Relaxed crystal structures

Sc4Mg3Zn (P4/mmm), relaxed in PBEsol:
{"group": "P4/mmm", "cell": {"a": 3.449, "c": 14.396}, "sites": [["Sc", "2g", 0, 0, 0.1299], ["Sc", "2g", 0, 0, 0.3921], ["Mg", "1c", 0.5, 0.5, 0], ["Mg", "2h", 0.5, 0.5, 0.2595], ["Zn", "1d", 0.5, 0.5, 0.5]]}

Sc3Cu3Zn (Cmcm), relaxed in r2SCAN:
{"group": "Cmcm", "cell": {"a": 3.992, "b": 9.23, "c": 13.008}, "sites": [["Sc", "4c", 0, 0.0164, 0.25], ["Sc", "8f", 0, 0.2994, 0.1043], ["Cu", "4c", 0, 0.7268, 0.25], ["Cu", "8f", 0, 0.4107, 0.5932], ["Zn", "4a", 0, 0, 0]]}

Sc6ZnTe2 (Pnma), relaxed in r2SCAN:
{"group": "Pnma", "cell": {"a": 20.024, "b": 3.886, "c": 10.751}, "sites": [["Sc", "4c", 0.0242, 0.25, 0.8754], ["Sc", "4c", 0.9946, 0.25, 0.3906], ["Sc", "4c", 0.1082, 0.75, 0.3232], ["Sc", "4c", 0.1378, 0.25, 0.5659], ["Sc", "4c", 0.1579, 0.75, 0.0353], ["Sc", "4c", 0.2295, 0.25, 0.2477], ["Zn", "4c", 0.0772, 0.25, 0.1414], ["Te", "4c", 0.1244, 0.75, 0.7723], ["Te", "4c", 0.2362, 0.75, 0.464]]}

Sc4Zn3In (R-3m), relaxed in r2SCAN:
{"group": "R-3m", "cell": {"a": 4.79, "c": 23.505}, "sites": [["Sc", "6c", 0, 0, 0.12], ["Sc", "6c", 0, 0, 0.3705], ["Zn", "3a", 0, 0, 0], ["Zn", "6c", 0, 0, 0.2495], ["In", "3b", 0, 0, 0.5]]}
